Relaxed structures from a DFT study of these cases:
- the reaction [C5H7O2]* + MoCl5 → Cl* + [C5H7O2]MoCl4* at a full inhibitor layer of acetylacetone (enol) (bound by Hacac + OH* → C5H7O2* + H2O; 3.6 per nm²), less one molecule per cell, on amorphous Al2O3 with 7.2 OH per nm²
- the reaction O-H* + MoCl5 → O-MoCl4* + HCl at a full inhibitor layer of acetylacetone (enol) (bound by Hacac + OH* → C5H7O2* + H2O; 3.6 per nm²), less one molecule per cell, on amorphous Al2O3 with 7.2 OH per nm²
- MoCl5 adsorbed on a full inhibitor layer of acetylacetone (enol) (bound by Hacac + OH* → C5H7O2* + H2O; 3.6 per nm²), less one molecule per cell, on amorphous Al2O3 with 7.2 OH per nm²
- the reaction O-H* + MoCl5 → O-MoCl4* + HCl at a full inhibitor layer of acetylacetone (enol) (bound by Hacac + OH* → C5H7O2* + H2O; 3.6 per nm²) on amorphous Al2O3 with 7.2 OH per nm²
- MoCl5 adsorbed on a full inhibitor layer of acetylacetone (enol) (bound by Hacac + OH* → C5H7O2* + H2O; 3.6 per nm²) on amorphous Al2O3 with 7.2 OH per nm²

They can include metastable forms and reference structures, such as a clean host or a free molecule. Learned potentials proposed many of the starting structures, and made any amorphous part.

A slab (Al36C20Cl5H38MoO65, net moment 1 μB), relaxed in r2SCAN+rVV10 with the first 52 atoms held:
165
Lattice="10.3634 0 0 -0.0736 10.699 0 0 0 32.5" pbc="T T F"
H 0.559 4.656 6
H 9.607 0.713 6.199
H 5.632 10.403 6.731
O 0.467 5.129 6.829
O 9.748 10.666 6.761
H 9.216 6.821 7.071
O 5.081 10.394 7.52
H 5.85 3.325 7.611
H 1.074 0.032 7.696
O 8.667 6.339 7.703
O 9.895 2.857 7.856
O 7.309 9.059 7.923
O 7.394 1.112 8.008
O 5.21 2.731 8.013
O 2.407 3.369 8.13
Al 9.449 4.684 8.081
Al 1.776 5.05 8.104
O 2.843 6.349 8.106
Al 8.641 10.293 8.097
O 1.708 0.529 8.281
Al 1.059 2.227 8.485
Al 5.694 1.061 8.626
O 7.882 4.029 8.639
O 9.609 8.793 8.656
Al 8.473 2.212 8.85
Al 5.698 9.097 8.78
Al 8.071 7.672 8.858
O 3.776 9.044 9.201
Al 3.864 3.176 9.336
O 0.419 4.942 9.326
O 9.387 0.712 9.424
Al 3.141 7.388 9.432
O 4.031 1.361 9.509
O 6.329 7.542 9.528
Al 2.936 10.63 9.5
O 5.972 10.427 9.972
Al 6.879 4.149 10.114
O 0.801 2.328 10.245
O 5.134 4.168 10.174
Al 10.305 8.272 10.16
O 1.593 7.613 10.329
O 9.011 7.104 10.36
O 7.605 2.534 10.503
O 2.728 4.054 10.619
Al 0.226 0.58 10.739
O 4.096 6.629 10.674
Al 0.954 4.024 10.781
O 1.936 10.629 10.955
O 7.274 5.504 11.122
Al 5.875 6.843 11.183
O 9.971 9.604 11.252
Al 4.009 4.947 11.604
Al 8.901 5.928 11.747
Al 5.92 10.155 11.652
O 10.024 4.516 11.971
Al 8.074 1.842 12.093
Al 1.97 7.245 12.061
O 9.781 1.335 12.191
O 6.385 8.454 12.179
O 6.911 0.621 12.548
O 2.446 5.624 12.545
O 4.392 10.511 12.502
O 5.226 5.966 12.605
O 0.22 7.385 12.611
O 4.557 3.537 12.747
Al 2.551 10.369 12.666
Al 10.006 9.126 12.892
O 2.784 8.49 13.011
O 2.286 1.385 13.335
O 7.785 3.14 13.296
O 0.907 10.135 13.516
O 8.575 5.848 13.646
Al 0.332 1.132 13.747
Al 3.484 2.565 13.785
Al 6.052 3.269 13.79
Al 9.447 4.194 13.895
Al 7.043 8.452 13.86
O 8.798 8.464 13.967
Al 5.229 0.172 14.084
Al 2.228 5.283 14.268
Al 5.123 6.071 14.299
O 0.199 2.829 14.414
Al 9.98 6.965 14.379
O 5.037 1.869 14.472
H 1.113 3.178 14.644
O 0.523 5.442 14.575
O 9.364 0.45 14.688
O 6.542 9.938 14.722
O 2.662 3.711 14.788
O 3.475 6.5 14.836
O 6.438 7.131 14.815
O 6.032 4.658 14.882
Al 2.897 8.247 14.852
H 0.805 9.017 14.902
O 3.778 9.953 14.938
O 1.036 8.079 15.074
Al 7.502 5.678 15.391
Al 7.971 0.091 15.532
O 8.61 4.233 15.694
H 3.79 10.159 15.907
O 9.013 6.802 16.038
O 7.148 1.559 16.165
O 3.153 8.42 16.659
H 10.228 9.758 16.704
H 1.084 6.319 16.827
Al 9.358 3.325 16.936
H 4.83 2.591 17.04
H 6.166 3.71 17.121
O 6.713 5.917 17.107
O 8.015 9.848 17.083
C 0.491 1.063 17.165
O 9.664 1.588 17.162
C 1.649 1.807 17.17
H 1.559 9.975 17.24
H 2.588 1.282 17.265
C 6.63 1.646 17.349
C 9.455 6.703 17.273
O 0.604 3.911 17.423
H 2.805 6.028 17.436
H 0.822 7.932 17.428
C 0.529 10.3 17.367
H 4.535 6.175 17.537
O 4.053 0.125 17.615
C 5.756 2.81 17.576
C 1.628 3.141 17.559
H 3.508 4.087 17.613
C 0.523 6.897 17.554
C 3.488 7.985 17.813
C 3.597 6.519 17.982
C 7.24 6.265 18.203
C 7.586 10.288 18.214
C 2.784 3.664 18.308
C 8.623 6.446 18.332
C 6.885 0.733 18.356
H 0.216 10.072 18.391
H 5.54 2.967 18.631
H 0.752 6.557 18.561
O 8.613 3.499 18.709
C 3.865 10.249 18.72
H 3.268 2.856 18.849
C 3.727 8.843 18.873
H 2.455 4.427 19.003
H 3.576 6.225 19.028
H 5.739 7.393 19.127
H 8.429 8.598 19.208
H 6.493 0.946 19.335
H 9.049 6.491 19.324
C 6.368 6.533 19.373
C 7.982 9.555 19.449
H 5.707 5.692 19.582
H 4.455 1.313 19.859
H 3.809 8.42 19.865
C 3.919 0.375 19.982
H 8.707 10.168 19.994
H 7.129 9.427 20.116
H 2.877 0.622 20.213
H 6.952 6.768 20.255
Cl 0.276 1.636 20.415
Mo 9.078 3.328 20.374
Cl 0.494 4.746 20.764
H 4.244 10.532 20.84
Cl 7.687 1.817 21.442
Cl 4.489 3.941 21.428
H 5.757 4.084 21.667
Cl 7.925 4.864 21.708

A slab (Al36C20Cl4H37MoO65, net moment 1 μB), relaxed in r2SCAN+rVV10 with the first 52 atoms held:
163
Lattice="10.3634 0 0 -0.0736 10.699 0 0 0 32.5" pbc="T T F"
H 0.559 4.656 6
H 9.607 0.713 6.199
H 5.632 10.403 6.731
O 0.467 5.129 6.829
O 9.748 10.666 6.761
H 9.216 6.821 7.071
O 5.081 10.394 7.52
H 5.85 3.325 7.611
H 1.074 0.032 7.696
O 8.667 6.339 7.703
O 9.895 2.857 7.856
O 7.309 9.059 7.923
O 7.394 1.112 8.008
O 5.21 2.731 8.013
O 2.407 3.369 8.13
Al 9.449 4.684 8.081
Al 1.776 5.05 8.104
O 2.843 6.349 8.106
Al 8.641 10.293 8.097
O 1.708 0.529 8.281
Al 1.059 2.227 8.485
Al 5.694 1.061 8.626
O 7.882 4.029 8.639
O 9.609 8.793 8.656
Al 8.473 2.212 8.85
Al 5.698 9.097 8.78
Al 8.071 7.672 8.858
O 3.776 9.044 9.201
Al 3.864 3.176 9.336
O 0.419 4.942 9.326
O 9.387 0.712 9.424
Al 3.141 7.388 9.432
O 4.031 1.361 9.509
O 6.329 7.542 9.528
Al 2.936 10.63 9.5
O 5.972 10.427 9.972
Al 6.879 4.149 10.114
O 0.801 2.328 10.245
O 5.134 4.168 10.174
Al 10.305 8.272 10.16
O 1.593 7.613 10.329
O 9.011 7.104 10.36
O 7.605 2.534 10.503
O 2.728 4.054 10.619
Al 0.226 0.58 10.739
O 4.096 6.629 10.674
Al 0.954 4.024 10.781
O 1.936 10.629 10.955
O 7.274 5.504 11.122
Al 5.875 6.843 11.183
O 9.971 9.604 11.252
Al 4.009 4.947 11.604
Al 5.919 10.154 11.654
Al 8.904 5.926 11.751
O 10.028 4.525 11.972
Al 8.072 1.843 12.096
Al 1.966 7.238 12.061
O 9.775 1.331 12.181
O 6.386 8.459 12.194
O 2.442 5.618 12.545
O 4.39 10.494 12.515
O 6.911 0.617 12.55
O 5.229 5.965 12.602
O 0.216 7.38 12.611
O 4.563 3.538 12.743
Al 2.544 10.363 12.663
Al 10.003 9.12 12.885
O 2.774 8.49 13.01
O 2.297 1.369 13.334
O 7.786 3.137 13.31
O 0.89 10.141 13.519
Al 0.321 1.145 13.733
O 8.583 5.847 13.662
Al 3.486 2.561 13.77
Al 6.054 3.271 13.791
Al 9.462 4.196 13.927
Al 7.048 8.475 13.879
O 8.801 8.473 13.969
Al 5.219 0.159 14.095
Al 2.233 5.27 14.271
Al 5.133 6.071 14.295
O 0.233 2.843 14.352
Al 9.986 6.972 14.386
O 5.036 1.86 14.456
H 1.138 3.18 14.627
O 0.533 5.453 14.604
O 9.342 0.506 14.688
O 2.67 3.697 14.783
O 3.483 6.487 14.816
O 6.441 7.14 14.821
Al 2.897 8.225 14.847
O 6.551 9.964 14.759
O 6.041 4.661 14.884
H 0.823 9.028 14.859
O 3.785 9.924 14.97
O 1.038 8.091 15.061
Al 7.508 5.686 15.392
Al 7.96 0.18 15.548
O 8.627 4.261 15.73
H 3.777 10.118 15.94
O 9.019 6.835 16.048
O 7.067 1.608 16.217
H 0.071 10.202 16.449
H 4.57 2.432 16.726
O 3.142 8.322 16.655
H 1.144 6.516 16.91
O 9.712 1.791 17.134
O 6.729 5.911 17.117
O 8.08 9.995 17.12
H 1.736 10.354 17.122
Al 9.184 3.479 17.151
H 5.763 3.617 17.2
C 0.688 10.608 17.245
C 0.559 1.373 17.337
C 6.394 1.596 17.32
C 9.463 6.757 17.279
H 2.87 5.806 17.378
H 4.595 6.077 17.405
H 0.712 8.131 17.378
C 5.353 2.638 17.46
C 0.503 7.085 17.576
O 3.849 0.021 17.726
C 1.59 2.189 17.779
C 3.474 7.83 17.783
C 3.657 6.354 17.891
H 2.543 1.719 17.984
O 0.263 4.128 18.001
C 7.267 6.243 18.213
H 0.339 10.17 18.188
C 7.526 10.335 18.226
C 6.684 0.692 18.347
C 1.319 3.447 18.303
C 8.652 6.42 18.334
H 4.928 2.645 18.457
H 0.733 6.846 18.612
O 8.087 3.387 18.655
C 3.692 10.077 18.795
H 3.706 6.048 18.93
C 3.656 8.656 18.885
H 8.309 8.589 19.129
H 3.234 3.864 19.169
H 5.899 7.488 19.187
H 6.116 0.763 19.262
H 9.078 6.466 19.325
C 2.176 3.989 19.391
C 6.416 6.543 19.389
C 7.931 9.561 19.428
H 5.659 5.781 19.531
H 1.941 5.028 19.599
H 3.754 8.2 19.862
H 8.737 10.109 19.928
H 4.056 1.156 19.994
C 3.666 0.144 20.096
H 7.122 9.469 20.149
Mo 7.923 2.89 20.339
H 1.96 3.401 20.289
H 7.006 6.643 20.296
H 2.607 0.221 20.37
Cl 10.001 1.823 20.46
Cl 5.74 3.632 20.75
H 4.1 10.336 20.918
Cl 8.753 4.594 21.568
Cl 7.248 1.132 21.72

A slab (Al36C20H38O65), relaxed in r2SCAN+rVV10 with the first 52 atoms held:
159
Lattice="10.3634 0 0 -0.0736 10.699 0 0 0 30" pbc="T T F"
H 0.559 4.656 6
H 9.607 0.713 6.199
H 5.632 10.403 6.731
O 0.467 5.129 6.829
O 9.748 10.666 6.761
H 9.216 6.821 7.071
O 5.081 10.394 7.52
H 5.85 3.325 7.611
H 1.074 0.032 7.696
O 8.667 6.339 7.703
O 9.895 2.857 7.856
O 7.309 9.059 7.923
O 7.394 1.112 8.008
O 5.21 2.731 8.013
O 2.407 3.369 8.13
Al 9.449 4.684 8.081
Al 1.776 5.05 8.104
O 2.843 6.349 8.106
Al 8.641 10.293 8.097
O 1.708 0.529 8.281
Al 1.059 2.227 8.485
Al 5.694 1.061 8.626
O 7.882 4.029 8.639
O 9.609 8.793 8.656
Al 8.473 2.212 8.85
Al 5.698 9.097 8.78
Al 8.071 7.672 8.858
O 3.776 9.044 9.201
Al 3.864 3.176 9.336
O 0.419 4.942 9.326
O 9.387 0.712 9.424
Al 3.141 7.388 9.432
O 4.031 1.361 9.509
O 6.329 7.542 9.528
Al 2.936 10.63 9.5
O 5.972 10.427 9.972
Al 6.879 4.149 10.114
O 0.801 2.328 10.245
O 5.134 4.168 10.174
Al 10.305 8.272 10.16
O 1.593 7.613 10.329
O 9.011 7.104 10.36
O 7.605 2.534 10.503
O 2.728 4.054 10.619
Al 0.226 0.58 10.739
O 4.096 6.629 10.674
Al 0.954 4.024 10.781
O 1.936 10.629 10.955
O 7.274 5.504 11.122
Al 5.875 6.843 11.183
O 9.971 9.604 11.252
Al 4.009 4.947 11.604
Al 5.933 10.113 11.644
Al 8.883 5.951 11.728
O 10.032 4.581 11.927
Al 8.051 1.828 12.074
Al 1.991 7.26 12.064
O 9.737 1.262 12.244
O 6.44 8.433 12.2
O 4.41 10.474 12.488
O 6.893 0.598 12.56
O 2.485 5.652 12.552
O 5.221 5.994 12.617
O 0.26 7.41 12.638
O 4.57 3.527 12.689
Al 2.559 10.389 12.678
Al 10.097 9.116 12.902
O 2.732 8.53 13.045
O 7.747 3.162 13.172
O 2.36 1.375 13.359
O 8.619 5.934 13.604
O 0.866 10.22 13.557
Al 6.067 3.273 13.712
Al 0.397 1.199 13.762
Al 3.535 2.581 13.775
Al 9.591 4.311 13.797
Al 7.115 8.429 13.891
Al 5.337 0.193 14.027
O 0.372 2.953 14.041
O 8.871 8.571 14.046
Al 2.293 5.334 14.281
Al 5.165 6.099 14.319
O 5.084 1.876 14.432
Al 10.003 7.003 14.416
H 1.207 3.253 14.508
O 0.581 5.498 14.54
O 6.651 9.95 14.704
O 2.746 3.759 14.755
O 6.039 4.638 14.813
O 3.516 6.576 14.872
O 6.531 7.095 14.861
Al 2.876 8.318 14.892
O 3.911 9.909 14.926
O 1.015 8.076 15.125
O 9.492 0.972 15.171
Al 7.567 5.525 15.335
O 8.731 4.116 15.433
Al 7.968 0.123 15.622
H 0.761 8.678 15.837
O 7.372 1.773 15.941
H 3.971 10.191 15.857
O 9.062 6.651 16.114
Al 9.094 2.546 16.164
H 6.56 1.901 16.442
O 0.507 2.879 16.659
O 2.893 8.524 16.724
H 1.264 6.388 16.855
H 5.481 8.01 16.976
O 5.332 0.348 17.072
O 6.841 5.426 17.067
O 8.071 9.909 17.12
H 3.103 2.761 17.183
H 2.6 4.418 17.254
C 9.548 6.356 17.297
H 4.618 6.537 17.365
C 0.582 6.72 17.635
C 4.821 7.551 17.717
H 0.699 7.805 17.715
C 1.076 3.042 17.784
C 2.509 3.462 17.772
C 3.547 8.323 17.812
O 8.69 2.39 17.998
C 7.458 5.377 18.165
C 5.533 0.328 18.301
C 8.797 5.759 18.296
O 1.229 10.053 18.324
C 7.728 9.896 18.373
H 0.865 6.277 18.588
H 5.342 7.508 18.672
H 3.565 1.033 18.78
H 2.909 3.545 18.781
C 6.577 10.411 18.934
C 9.436 2.481 19.037
C 0.411 2.847 18.999
H 8.856 8.217 18.995
C 3.109 8.795 19.036
H 9.705 9.748 19.104
C 4.566 1.059 19.204
H 4.883 2.107 19.25
H 6.636 3.759 19.216
H 9.282 5.607 19.249
C 1.979 9.648 19.225
C 6.696 4.844 19.336
H 5.678 5.232 19.319
C 8.737 9.267 19.273
H 0.96 2.939 19.926
H 3.718 8.561 19.9
H 6.533 10.356 20.014
H 4.558 0.663 20.219
H 7.728 2.028 20.247
H 7.175 5.067 20.288
H 8.445 9.323 20.321
C 8.802 2.151 20.356
H 1.501 0.453 20.646
H 9.22 1.208 20.723
C 1.687 10.092 20.652
H 0.814 9.544 21.017
H 9.026 2.916 21.101
H 2.514 9.914 21.339

A slab (Al36C15ClH31O63), relaxed in r2SCAN+rVV10 with the first 52 atoms held:
146
Lattice="10.3634 0 0 -0.0736 10.699 0 0 0 32.5" pbc="T T F"
H 0.559 4.656 6
H 9.607 0.713 6.199
H 5.632 10.403 6.731
O 0.467 5.129 6.829
O 9.748 10.666 6.761
H 9.216 6.821 7.071
O 5.081 10.394 7.52
H 5.85 3.325 7.611
H 1.074 0.032 7.696
O 8.667 6.339 7.703
O 9.895 2.857 7.856
O 7.309 9.059 7.923
O 7.394 1.112 8.008
O 5.21 2.731 8.013
O 2.407 3.369 8.13
Al 9.449 4.684 8.081
Al 1.776 5.05 8.104
O 2.843 6.349 8.106
Al 8.641 10.293 8.097
O 1.708 0.529 8.281
Al 1.059 2.227 8.485
Al 5.694 1.061 8.626
O 7.882 4.029 8.639
O 9.609 8.793 8.656
Al 8.473 2.212 8.85
Al 5.698 9.097 8.78
Al 8.071 7.672 8.858
O 3.776 9.044 9.201
Al 3.864 3.176 9.336
O 0.419 4.942 9.326
O 9.387 0.712 9.424
Al 3.141 7.388 9.432
O 4.031 1.361 9.509
O 6.329 7.542 9.528
Al 2.936 10.63 9.5
O 5.972 10.427 9.972
Al 6.879 4.149 10.114
O 0.801 2.328 10.245
O 5.134 4.168 10.174
Al 10.305 8.272 10.16
O 1.593 7.613 10.329
O 9.011 7.104 10.36
O 7.605 2.534 10.503
O 2.728 4.054 10.619
Al 0.226 0.58 10.739
O 4.096 6.629 10.674
Al 0.954 4.024 10.781
O 1.936 10.629 10.955
O 7.274 5.504 11.122
Al 5.875 6.843 11.183
O 9.971 9.604 11.252
Al 4.009 4.947 11.604
Al 5.903 10.11 11.637
Al 8.881 5.949 11.722
O 10.031 4.578 11.919
Al 8.027 1.829 12.087
Al 2.007 7.261 12.063
O 9.714 1.26 12.231
O 6.437 8.45 12.197
O 4.395 10.486 12.499
O 6.837 0.614 12.562
O 2.5 5.651 12.555
O 5.227 5.99 12.618
O 0.285 7.414 12.631
O 4.559 3.532 12.722
Al 2.549 10.41 12.678
Al 10.102 9.113 12.895
O 2.726 8.549 13.045
O 7.728 3.161 13.186
O 2.36 1.372 13.382
O 8.629 5.933 13.584
O 0.846 10.228 13.583
Al 6.059 3.292 13.746
Al 0.314 1.194 13.782
Al 3.533 2.571 13.809
Al 9.604 4.33 13.785
Al 7.142 8.463 13.885
Al 5.414 0.216 13.994
O 0.364 2.957 14.04
O 8.897 8.536 14.026
Al 2.316 5.327 14.286
Al 5.18 6.123 14.324
Al 10.025 7.001 14.399
O 5.088 1.875 14.472
H 1.21 3.241 14.494
O 0.602 5.497 14.501
O 6.718 9.979 14.713
O 2.741 3.751 14.8
O 6.051 4.662 14.846
O 6.547 7.123 14.825
O 3.523 6.584 14.857
Al 2.906 8.31 14.874
O 4.032 9.828 14.944
O 9.36 1.019 15.094
O 1.054 8.071 15.173
Al 7.577 5.576 15.331
O 8.75 4.159 15.433
H 0.687 8.815 15.671
Al 7.928 0.079 15.838
H 4.203 9.9 15.899
O 7.361 1.806 16.042
Al 9.061 2.566 16.11
O 9.113 6.655 16.072
O 0.511 2.514 16.625
H 6.659 2.028 16.656
H 0.878 5.116 16.875
O 9.057 9.823 16.872
H 3.018 2.895 16.995
H 1.305 6.807 17.035
O 6.8 5.73 17.051
C 9.578 6.291 17.25
Cl 3.152 8.485 17.242
O 6.521 10.432 17.246
H 2.753 1.183 17.291
C 0.66 6.03 17.438
C 2.573 2.185 17.698
C 1.099 2.418 17.748
O 8.661 2.755 17.96
H 0.573 8.58 18.107
C 9.072 9.635 18.147
C 7.336 5.938 18.171
C 8.723 6.103 18.319
H 0.887 5.867 18.49
C 6.704 10.138 18.464
H 3.035 2.258 18.681
C 0.034 9.288 18.733
H 0.649 10.194 18.753
C 0.413 2.51 18.966
C 9.396 2.684 19.002
H 4.798 9.418 19.031
C 7.961 9.777 18.97
H 5.071 0.442 19.241
H 5.617 6.66 19.154
H 9.159 5.997 19.303
C 6.42 5.945 19.353
C 5.508 10.182 19.362
H 5.95 4.964 19.453
H -0.052 8.903 19.747
H 0.966 2.437 19.892
H 8.068 9.568 20.024
H 7.892 2.028 20.343
C 8.672 2.791 20.309
H 6.933 6.208 20.276
H 8.174 3.762 20.363
H 5.768 10.025 20.408
H 9.335 2.676 21.164

A molecule (C5Cl4H7MoO2, net moment 1 μB), relaxed in r2SCAN+rVV10:
19
C5Cl4H7MoO2
C -0.741 1.732 1.851
C -0.447 1.32 0.433
O -0.891 1.938 -0.514
C 0.399 0.116 0.234
C 0.879 -0.275 -1.069
C 0.997 0.566 -2.27
O 1.108 -1.519 -1.133
H -0.673 2.816 1.926
H -0.088 1.253 2.579
H -1.772 1.451 2.08
H 1.128 -0.083 1.02
H -0.023 0.776 -2.608
H 1.436 1.534 -2.034
H 1.545 0.038 -3.047
Mo -0.335 -2.049 0.347
Cl -2.019 -1.365 -1.103
Cl -0.199 -4.083 -0.615
Cl 1.398 -2.525 1.823
Cl -1.701 -1.642 2.098

A molecule (C5Cl4H7MoO2, net moment 1 μB), relaxed in r2SCAN+rVV10:
19
C5Cl4H7MoO2
C -0.147 2.595 1.074
C -0.103 1.192 0.574
O -0.809 0.353 1.231
C 0.666 0.823 -0.528
C 0.769 -0.499 -0.96
C 1.655 -0.895 -2.09
O 0.12 -1.453 -0.41
H -1.174 2.961 1.008
H 0.511 3.249 0.509
H 0.13 2.611 2.129
H 1.246 1.58 -1.033
H 1.045 -1.337 -2.88
H 2.211 -0.05 -2.487
H 2.348 -1.668 -1.751
Mo -1.353 -1.566 0.956
Cl -2.702 -0.709 -0.749
Cl -1.749 -3.719 0.383
Cl 0.303 -2.107 2.495
Cl -2.967 -1.36 2.528

A slab (Al36C15Cl5H32MoO64, net moment 1 μB), relaxed in r2SCAN+rVV10 with the first 52 atoms held:
153
Lattice="10.3634 0 0 -0.0736 10.699 0 0 0 30" pbc="T T F"
H 0.559 4.656 6
H 9.607 0.713 6.199
H 5.632 10.403 6.731
O 0.467 5.129 6.829
O 9.748 10.666 6.761
H 9.216 6.821 7.071
O 5.081 10.394 7.52
H 5.85 3.325 7.611
H 1.074 0.032 7.696
O 8.667 6.339 7.703
O 9.895 2.857 7.856
O 7.309 9.059 7.923
O 7.394 1.112 8.008
O 5.21 2.731 8.013
O 2.407 3.369 8.13
Al 9.449 4.684 8.081
Al 1.776 5.05 8.104
O 2.843 6.349 8.106
Al 8.641 10.293 8.097
O 1.708 0.529 8.281
Al 1.059 2.227 8.485
Al 5.694 1.061 8.626
O 7.882 4.029 8.639
O 9.609 8.793 8.656
Al 8.473 2.212 8.85
Al 5.698 9.097 8.78
Al 8.071 7.672 8.858
O 3.776 9.044 9.201
Al 3.864 3.176 9.336
O 0.419 4.942 9.326
O 9.387 0.712 9.424
Al 3.141 7.388 9.432
O 4.031 1.361 9.509
O 6.329 7.542 9.528
Al 2.936 10.63 9.5
O 5.972 10.427 9.972
Al 6.879 4.149 10.114
O 0.801 2.328 10.245
O 5.134 4.168 10.174
Al 10.305 8.272 10.16
O 1.593 7.613 10.329
O 9.011 7.104 10.36
O 7.605 2.534 10.503
O 2.728 4.054 10.619
Al 0.226 0.58 10.739
O 4.096 6.629 10.674
Al 0.954 4.024 10.781
O 1.936 10.629 10.955
O 7.274 5.504 11.122
Al 5.875 6.843 11.183
O 9.971 9.604 11.252
Al 4.009 4.947 11.604
Al 5.897 10.112 11.638
Al 8.886 5.952 11.72
O 10.022 4.569 11.913
Al 8.024 1.828 12.085
Al 2.001 7.265 12.071
O 9.711 1.268 12.221
O 6.423 8.443 12.194
O 4.391 10.487 12.493
O 6.833 0.619 12.556
O 2.503 5.652 12.555
O 5.226 5.994 12.624
O 0.263 7.398 12.604
O 4.554 3.542 12.729
Al 2.548 10.402 12.687
Al 10.101 9.106 12.895
O 2.714 8.544 13.064
O 7.726 3.162 13.19
O 2.358 1.374 13.378
O 8.61 5.918 13.581
O 0.836 10.232 13.578
Al 6.055 3.296 13.748
Al 0.305 1.193 13.771
Al 3.529 2.571 13.815
Al 9.582 4.311 13.774
Al 7.126 8.454 13.878
Al 5.396 0.216 14.001
O 0.352 2.95 14.046
O 8.879 8.522 14.005
Al 2.306 5.32 14.285
Al 5.166 6.124 14.337
Al 10.009 6.984 14.369
O 5.097 1.884 14.472
H 1.2 3.236 14.495
O 0.587 5.48 14.477
O 6.715 9.976 14.694
O 2.729 3.743 14.811
O 6.54 7.12 14.844
O 6.044 4.663 14.859
O 3.512 6.567 14.877
Al 2.889 8.325 14.933
O 4.022 9.885 14.928
O 9.316 1.012 15.047
O 0.995 8.057 15.118
Al 7.573 5.569 15.341
O 8.739 4.14 15.434
H 0.636 8.776 15.656
Al 7.937 0.048 15.828
H 4.156 9.914 15.89
O 7.376 1.76 16.14
Al 9.06 2.547 16.104
O 9.128 6.633 16.055
O 0.516 2.358 16.581
O 3.03 8.588 16.723
H 2.969 1.85 16.768
H 6.695 1.967 16.782
H 1.345 6.734 16.805
O 9.125 9.823 16.836
H 0.963 5.016 16.891
O 6.851 5.705 17.098
H 2.298 0.273 17.207
C 9.654 6.216 17.186
O 6.561 10.299 17.214
C 0.748 5.997 17.332
H 3.058 7.81 17.283
C 2.402 1.317 17.533
C 1.04 1.913 17.652
H 0.775 8.716 17.895
O 8.737 2.812 17.969
C 9.098 9.39 18.05
C 7.465 5.805 18.195
Cl 3.641 4.383 18.333
C 8.857 5.937 18.275
C 6.693 9.741 18.343
H 1.011 5.978 18.387
H 2.933 1.314 18.484
H 4.656 9.196 18.547
C 0.057 9.041 18.648
C 7.939 9.294 18.815
C 0.363 1.942 18.882
C 9.419 2.423 18.976
H 0.468 9.953 19.094
H 9.341 5.767 19.227
C 5.456 9.608 19.17
C 6.66 5.722 19.447
H 5.777 6.356 19.353
H -0.031 8.296 19.438
H 5.128 10.605 19.482
H 6.319 4.691 19.576
H 0.874 1.614 19.775
H 8.008 8.875 19.809
Cl 2.938 7.021 20.086
H 5.603 8.993 20.056
H 7.805 1.917 20.259
C 8.728 2.5 20.302
H 7.232 6.014 20.327
H 8.44 3.536 20.497
Mo 3.153 4.722 20.479
Cl 3.414 2.458 20.975
H 9.352 2.142 21.117
Cl 1.007 4.65 21.131
Cl 4.622 5.195 22.114
